Relaxed point defects in Si5O4N4 (Pmn21)

Each is one defect in a periodic cell, named by the atoms that it adds and removes. Nearby atoms may have rearranged, and its site needn't be the most stable one. Unless it was free, the lattice is the bulk crystal's, which may come from another functional.

One interstitial He atom (HeN16O16Si20), relaxed in r2SCAN with the lattice free:
53
Lattice="-5.6963 -6.6357 0.0011 5.6963 0.0015 -9.1719 11.3925 -13.2684 -18.3415" pbc="T T T"
N 11.416 -17.312 -25.003
N 9.98 -16.153 -22.854
O 10.115 -13.826 -21.402
O 12.718 -13.826 -21.402
Si 9.998 -15.447 -21.272
Si 11.416 -12.856 -21.323
N 8.568 -15.869 -20.419
O 11.416 -12.053 -19.925
Si 11.416 -10.574 -19.249
Si 8.569 -16.164 -18.716
N 7.134 -17.038 -18.27
N 10.003 -10.403 -18.271
O 8.572 -14.719 -17.974
O 7.274 -12.721 -16.826
O 9.875 -12.725 -16.809
Si 8.572 -13.693 -16.741
Si 7.151 -11.102 -16.689
Si 9.987 -11.103 -16.686
N 8.568 -10.538 -15.893
N 5.72 -10.687 -15.833
O 8.573 -7.865 -15.347
He 5.72 -14.055 -15.084
Si 8.569 -9.342 -14.663
Si 5.72 -10.384 -14.131
N 4.286 -9.509 -13.687
N 7.155 -9.509 -13.687
O 5.72 -11.824 -13.378
O 4.418 -7.192 -12.224
O 7.022 -7.192 -12.224
Si 5.72 -6.222 -12.153
Si 4.303 -8.812 -12.101
Si 7.138 -8.812 -12.101
N 5.72 -9.38 -11.307
N 2.872 -9.235 -11.248
O 5.72 -5.412 -10.76
Si 5.72 -3.936 -10.079
Si 2.872 -9.53 -9.546
N 1.436 -10.401 -9.1
N 4.308 -3.765 -9.101
O 2.868 -8.085 -8.803
O 4.166 -6.086 -7.655
Si 2.868 -7.059 -7.57
O 1.565 -6.09 -7.638
Si 1.454 -4.469 -7.515
Si 4.289 -4.468 -7.518
N 2.872 -3.903 -6.722
O 2.868 -1.231 -6.176
Si 2.871 -2.707 -5.493
Si 0.024 -3.755 -4.958
N 1.461 -2.884 -4.512
O 0.024 -5.202 -4.218
Si 1.442 -2.178 -2.93
N 0.024 -2.742 -2.136
